Relaxed crystal structures

Zr3GaC (Cmcm), relaxed in PBEsol:
{"group": "Cmcm", "cell": {"a": 3.383, "b": 11.416, "c": 8.961}, "sites": [["Zr", "4c", 0, 0.0497, 0.25], ["Zr", "8f", 0, 0.3714, 0.0472], ["Ga", "4c", 0, 0.7473, 0.25], ["C", "4a", 0, 0, 0]]}

Zr16O (P3m1), no spin, relaxed in r2SCAN:
{"group": "P3m1", "cell": {"a": 6.575, "c": 10.374}, "sites": [["Zr", "1a", 0, 0, -0.007], ["Zr", "3d", 0.5, 0.5, -0.015], ["Zr", "1c", "2/3", "1/3", 0.2343], ["Zr", "3d", 0.175, 0.825, 0.2386], ["Zr", "1a", 0, 0, 0.5048], ["Zr", "3d", 0.4988, 0.5012, 0.4901], ["Zr", "1c", "2/3", "1/3", 0.734], ["Zr", "3d", 0.1664, 0.8336, 0.7383], ["O", "1a", 0, 0, 0.1993]]}
